Relaxed point defects in Co14Ni (P42/mnm)

Each is one defect in a periodic cell, named by the atoms that it adds and removes. Nearby atoms may have rearranged, and its site needn't be the most stable one. Unless it was free, the lattice is the bulk crystal's, which may come from another functional.

One interstitial H atom (Co56HNi4, net moment 107.1 μB), relaxed in r2SCAN with the lattice free:
61
Lattice="-0.0308 0.0153 9.0078 8.5155 0.013 4.4746 -8.4947 8.5143 -8.964" pbc="T T T"
Co -7.665 7.681 -6.724
Co -5.384 8.192 -6.722
Co -3.936 7.371 -4.485
Co -6.263 7.939 -4.474
Ni -8.505 8.521 -4.474
Co -5.8 5.81 -3.356
Co -1.538 6.996 -3.378
Co -1.994 4.84 -2.261
Co 0.33 5.416 -2.258
Ni -4.251 4.267 -2.233
Co -3.691 6.521 -2.237
Co -5.406 8.212 -2.212
Co -2.673 2.778 -1.103
Co -5.802 5.807 -1.094
Co 2.731 5.799 -1.122
Co -1.526 6.983 -1.139
Co -0.551 2.258 0.016
Co 3.435 3.43 0.011
Co 1.153 3.949 0.003
Co -1.139 4.582 0.008
Co -3.418 5.102 0.015
Co 0.567 6.271 -0.006
Co -3.935 7.384 0.002
Co -6.266 7.961 0.039
Co 1.563 1.539 1.14
Co -2.716 2.721 1.146
Co -5.812 5.816 1.146
Co -1.534 6.973 1.124
Co -0.847 0.844 2.217
Co 2.015 3.702 2.246
Co 3.707 2.01 2.254
Co -0.316 3.124 2.268
Co -2.011 4.836 2.261
Co 0.319 5.412 2.251
Co -3.705 6.516 2.272
Co 0.839 7.692 2.259
H 4.99 1.288 3.374
Co 1.55 1.558 3.383
Co -2.729 2.739 3.398
Co -1.552 7.006 3.366
Co 6.255 0.574 4.459
Co -0.571 2.265 4.51
Co 3.405 3.453 4.491
Co 1.136 3.964 4.505
Co -1.152 4.6 4.502
Co -3.438 5.111 4.514
Co 0.552 6.291 4.501
Co 3.853 1.152 4.634
Co 1.512 1.556 5.648
Co -2.726 2.735 5.624
Co 5.375 0.34 6.716
Co -0.837 0.849 6.749
Ni 4.245 4.281 6.733
Co 3.668 2.045 6.799
Co -0.337 3.136 6.759
Co 1.987 3.717 6.758
Co 1.519 1.567 7.886
Co 6.269 0.59 8.924
Ni -0.027 0.019 8.996
Co 3.929 1.156 9.009
Co 5.413 0.278 11.088

One interstitial B atom (BCo84Ni6, net moment 158.2 μB), relaxed in r2SCAN with the lattice free:
91
Lattice="8.5197 0 0 0 8.5197 0 0 0 13.574" pbc="T T T"
Co 3.45 3.411 0.041
Co 5.076 5.103 0.041
Co 8.012 2.332 0.165
Co 0.514 6.182 0.165
Co 1.563 1.525 1.139
Co 5.791 2.697 1.11
B 0.003 4.257 1.125
Co 2.735 5.817 1.11
Co 6.963 6.989 1.139
Co 1.928 3.746 2.084
Co 6.597 4.768 2.084
Co 7.676 0.81 2.209
Co 0.849 7.704 2.209
Co 5.397 0.325 2.257
Co 3.68 2.02 2.271
Ni 4.263 4.257 2.272
Co 4.845 6.494 2.271
Co 3.128 8.189 2.257
Co 8.194 3.023 2.621
Co 0.331 5.491 2.621
Co 1.585 1.595 3.407
Co 5.82 2.725 3.399
Co 2.705 5.789 3.399
Co 6.941 6.919 3.407
Ni 0.003 8.517 4.441
Co 6.264 0.548 4.515
Co 3.959 1.148 4.527
Co 3.403 3.426 4.482
Co 5.122 5.088 4.482
Co 4.566 7.366 4.527
Co 2.262 7.966 4.515
Co 1.144 3.936 4.559
Co 7.382 4.578 4.559
Co 7.931 2.204 4.729
Co 0.594 6.311 4.729
Co 5.777 2.713 5.642
Co 2.748 5.802 5.642
Co 1.55 1.51 5.675
Co 6.975 7.004 5.675
Ni 4.263 4.257 6.729
Co 5.404 0.319 6.788
Co 7.682 0.808 6.821
Co 3.69 2.001 6.779
Co 8.208 3.125 6.83
Co 2.022 3.68 6.79
Co 6.503 4.834 6.79
Co 0.317 5.389 6.83
Co 4.835 6.513 6.779
Co 0.843 7.706 6.821
Co 3.122 8.196 6.788
Co 1.539 1.532 7.916
Co 5.798 2.721 7.908
Co 2.727 5.793 7.908
Co 6.987 6.982 7.916
Co 6.266 0.569 9.045
Co 3.941 1.138 9.036
Co 7.946 2.237 9.034
Co 3.452 3.417 9.003
Co 1.135 3.943 8.994
Co 7.39 4.571 8.994
Co 5.074 5.097 9.003
Co 0.58 6.277 9.034
Co 4.584 7.376 9.036
Co 2.259 7.945 9.045
Ni 0.003 8.517 9.095
Co 5.775 2.71 10.149
Co 2.75 5.804 10.149
Co 1.547 1.512 10.182
Co 6.978 7.002 10.182
Co 2.056 3.665 11.094
Co 6.469 4.849 11.094
Co 5.413 0.301 11.297
Co 7.692 0.857 11.341
Co 3.711 1.998 11.308
Co 8.201 3.116 11.265
Co 0.324 5.398 11.265
Co 4.814 6.516 11.308
Co 0.834 7.657 11.341
Co 3.112 8.214 11.297
Ni 4.263 4.257 11.382
Co 1.535 1.555 12.425
Co 5.861 2.675 12.417
Co 2.664 5.839 12.417
Co 6.991 6.959 12.425
Co 1.237 3.929 13.203
Co 7.288 4.585 13.203
Co 6.286 0.58 13.553
Co 3.935 1.131 13.566
Co 4.591 7.383 13.566
Co 2.24 7.934 13.553
Ni 0.003 8.517 13.552

One interstitial C atom (CCo84Ni6, net moment 158.2 μB), relaxed in r2SCAN with the lattice free:
91
Lattice="8.5424 0.0068 -0.0211 0.0067 8.5328 0.0524 -0.0334 0.0827 13.5082" pbc="T T T"
Co 5.123 5.069 0.021
Co 4.574 7.346 0.036
Ni 8.529 8.486 0.046
Co 1.584 1.503 1.069
Co 5.822 2.688 1.098
Co 2.71 5.79 1.132
Co 7 6.896 1.161
Co 8.275 2.98 1.865
Co 5.398 0.299 2.224
Co 7.679 0.787 2.223
Co 3.69 1.987 2.208
Ni 4.273 4.257 2.225
Co 0.358 5.384 2.222
Co 2.032 3.684 2.261
Co 4.853 6.492 2.278
Co 0.838 7.677 2.307
Co 3.122 8.194 2.263
Co 6.566 4.763 2.378
Co 1.521 1.563 3.322
Co 5.72 2.699 3.38
C 8.104 4.043 3.361
Co 2.713 5.83 3.396
Co 6.969 7.008 3.415
Co 7.928 2.377 4.37
Ni 8.497 0.098 4.469
Co 6.243 0.617 4.484
Co 3.908 1.187 4.504
Co 3.39 3.468 4.478
Co 1.126 4.063 4.544
Co 5.048 5.145 4.468
Co 0.543 6.376 4.521
Co 4.549 7.433 4.518
Co 2.219 8.04 4.524
Co 7.303 4.778 4.853
Co 1.476 1.665 5.596
Co 5.807 2.773 5.632
Co 2.657 5.898 5.64
Co 6.95 7.097 5.688
Co 5.355 0.389 6.744
Co 7.644 0.94 6.695
Co 3.641 2.085 6.731
Co 8.167 3.211 6.725
Ni 4.21 4.337 6.709
Co 1.962 3.779 6.802
Co 0.263 5.496 6.796
Co 4.784 6.596 6.771
Co 0.789 7.769 6.763
Co 3.071 8.289 6.778
Co 6.422 4.919 6.954
Co 1.49 1.592 7.834
Co 5.73 2.785 7.889
Co 2.685 5.88 7.903
Co 6.945 7.065 7.913
Ni 8.49 0.064 8.933
Co 6.231 0.628 8.975
Co 3.897 1.199 8.979
Co 7.914 2.314 8.964
Co 3.391 3.488 9.005
Co 1.095 4.007 8.996
Co 5.036 5.167 9.048
Co 4.54 7.448 9.035
Co 2.211 8.025 9.028
Co 7.366 4.65 9.051
Co 0.532 6.341 9.051
Co 1.488 1.601 10.093
Co 5.761 2.781 10.118
Co 2.678 5.862 10.141
Co 6.958 7.059 10.168
Co 5.36 0.375 11.228
Co 7.643 0.868 11.177
Co 3.639 2.066 11.22
Co 8.187 3.192 11.175
Co 1.969 3.754 11.241
Ni 4.22 4.321 11.283
Co 6.474 4.888 11.255
Co 0.263 5.463 11.279
Co 4.796 6.578 11.281
Co 0.797 7.756 11.279
Co 3.085 8.262 11.272
Co 1.496 1.567 12.326
Co 5.737 2.766 12.37
Co 2.688 5.853 12.402
Co 6.945 7.042 12.403
Co 7.901 2.249 13.267
Co 6.232 0.595 13.493
Co 3.916 1.192 13.45
Co 3.386 3.48 13.512
Co 1.1 3.973 13.485
Co 7.353 4.623 13.514
Co 0.538 6.317 13.476
Co 2.216 8.012 13.514

One interstitial F atom (Co84FNi6, net moment 160.1 μB), relaxed in r2SCAN with the lattice free:
91
Lattice="8.563 -0.0454 -0.0064 -0.0454 8.563 0.0064 -0.0104 0.0104 13.5266" pbc="T T T"
Co 4 1.019 0.041
Co 1.151 3.954 0.021
Co 7.476 4.495 0.041
Co 4.541 7.344 0.021
Ni 8.511 8.502 0.012
F 3.833 4.662 0.686
Co 1.55 1.54 1.117
Co 5.828 2.667 1.102
Co 6.955 6.945 1.117
Co 2.457 6.038 1.183
Co 5.408 0.262 2.217
Co 3.693 1.987 2.236
Co 8.233 3.087 2.217
Co 6.508 4.802 2.236
Co 7.69 0.805 2.255
Co 1.976 3.685 2.322
Co 0.282 5.439 2.279
Co 4.809 6.519 2.322
Co 0.748 7.747 2.296
Co 3.056 8.213 2.279
Ni 4.285 4.21 2.592
Co 1.518 1.532 3.359
Co 5.879 2.616 3.369
Co 2.684 5.81 3.421
Co 6.963 6.977 3.359
Co 6.29 0.51 4.514
Co 3.96 1.112 4.463
Co 7.985 2.205 4.514
Co 1.107 3.961 4.523
Co 7.383 4.535 4.463
Co 0.515 6.298 4.527
Co 4.534 7.388 4.523
Co 2.197 7.98 4.527
Ni 8.5 8.513 4.517
Co 3.391 3.383 4.636
Co 5.112 5.104 4.636
Co 1.546 1.534 5.627
Co 5.794 2.701 5.611
Co 2.692 5.803 5.642
Co 6.961 6.949 5.627
Co 5.421 0.286 6.741
Co 3.701 1.983 6.733
Co 8.209 3.074 6.741
Co 6.512 4.794 6.733
Co 7.71 0.785 6.76
Co 1.985 3.693 6.764
Ni 4.245 4.25 6.818
Co 0.28 5.41 6.755
Co 4.802 6.51 6.764
Co 0.783 7.712 6.759
Co 3.084 8.215 6.755
Co 1.535 1.528 7.861
Co 5.819 2.676 7.874
Co 2.673 5.822 7.882
Co 6.967 6.959 7.861
Co 3.957 1.103 8.947
Co 7.391 4.538 8.947
Co 6.29 0.515 9.003
Co 7.98 2.205 9.003
Co 3.405 3.386 9.004
Co 1.113 3.949 8.977
Co 5.109 5.09 9.004
Co 0.524 6.291 9.005
Co 4.546 7.382 8.977
Co 2.204 7.971 9.005
Ni 8.506 8.507 8.993
Co 1.536 1.527 10.122
Co 5.815 2.68 10.112
Co 2.72 5.775 10.102
Co 6.968 6.958 10.122
Co 7.699 0.796 11.242
Co 3.721 1.932 11.183
Co 1.986 3.698 11.208
Ni 4.262 4.233 11.223
Co 6.563 4.774 11.183
Co 0.311 5.414 11.234
Co 4.797 6.509 11.208
Co 0.763 7.732 11.243
Co 3.081 8.184 11.234
Co 5.412 0.266 11.261
Co 8.229 3.083 11.261
Co 2.585 5.91 12.347
Co 1.52 1.531 12.355
Co 5.82 2.675 12.381
Co 6.964 6.975 12.355
Co 3.285 3.093 13.202
Co 5.402 5.21 13.202
Co 6.295 0.508 13.492
Co 7.987 2.199 13.492
Co 0.473 6.306 13.475
Co 2.189 8.022 13.475

One interstitial Cl atom (ClCo84Ni6, net moment 159.3 μB), relaxed in r2SCAN with the lattice free:
91
Lattice="8.5738 0.032 0.0506 0.032 8.5738 0.0506 0.08 0.08 13.5658" pbc="T T T"
Co 6.313 0.586 0.069
Co 4.003 1.089 0.087
Co 8.006 2.261 0.083
Co 3.243 3.239 0.14
Co 1.093 3.999 0.087
Co 0.59 6.309 0.069
Co 2.265 8.002 0.083
Cl 6.073 6.069 0.721
Co 1.551 1.547 1.183
Co 5.885 2.762 1.163
Co 2.766 5.881 1.163
Co 7.488 7.484 1.522
Co 8.323 3.255 2.248
Co 3.259 8.319 2.248
Co 3.776 2.08 2.328
Co 2.084 3.772 2.328
Ni 4.353 4.349 2.264
Co 5.513 0.426 2.368
Co 7.813 1.014 2.441
Co 0.43 5.509 2.368
Co 1.018 7.809 2.441
Co 6.68 4.87 2.533
Co 4.874 6.676 2.533
Co 1.62 1.616 3.432
Co 5.897 2.806 3.455
Co 2.81 5.893 3.455
Co 7.03 7.026 3.642
Co 3.489 3.485 4.516
Ni 0.055 0.051 4.561
Co 6.374 0.649 4.612
Co 4.022 1.198 4.561
Co 8.084 2.367 4.594
Co 1.201 4.018 4.561
Co 5.17 5.166 4.57
Co 0.653 6.371 4.612
Co 2.371 8.08 4.594
Co 7.502 4.699 4.724
Co 4.703 7.498 4.724
Co 1.602 1.598 5.699
Co 5.907 2.782 5.698
Co 2.786 5.903 5.698
Co 7.139 7.135 5.851
Co 5.466 0.365 6.839
Co 7.769 0.923 6.839
Co 3.767 2.061 6.8
Co 2.065 3.763 6.8
Ni 4.33 4.327 6.775
Co 0.369 5.462 6.839
Co 0.927 7.765 6.839
Co 8.311 3.198 6.88
Co 6.594 4.907 6.875
Co 4.91 6.59 6.875
Co 3.202 8.307 6.88
Co 1.603 1.599 7.941
Co 5.877 2.778 7.961
Co 2.782 5.873 7.961
Co 7.048 7.044 8.06
Co 3.465 3.461 8.926
Co 5.163 5.159 8.992
Co 6.335 0.609 9.062
Co 3.994 1.19 9.087
Co 8.06 2.313 9.113
Co 1.194 3.99 9.087
Co 7.485 4.647 9.1
Co 0.612 6.331 9.062
Co 4.651 7.481 9.1
Co 2.317 8.056 9.113
Ni 8.628 8.624 9.105
Co 1.562 1.558 10.218
Co 5.916 2.734 10.195
Co 2.738 5.913 10.195
Co 7.09 7.086 10.312
Ni 4.281 4.277 11.076
Co 7.746 0.908 11.272
Co 3.765 2.042 11.305
Co 2.046 3.761 11.305
Co 6.556 4.888 11.267
Co 4.892 6.552 11.267
Co 0.912 7.742 11.272
Co 5.474 0.335 11.365
Co 8.308 3.197 11.396
Co 0.339 5.47 11.365
Co 3.201 8.304 11.396
Co 1.688 1.684 12.467
Co 5.85 2.725 12.455
Co 2.729 5.846 12.455
Co 7.181 7.177 12.544
Co 4.848 4.844 13.243
Ni 0.141 0.137 13.375
Co 7.46 4.573 13.415
Co 4.577 7.456 13.415
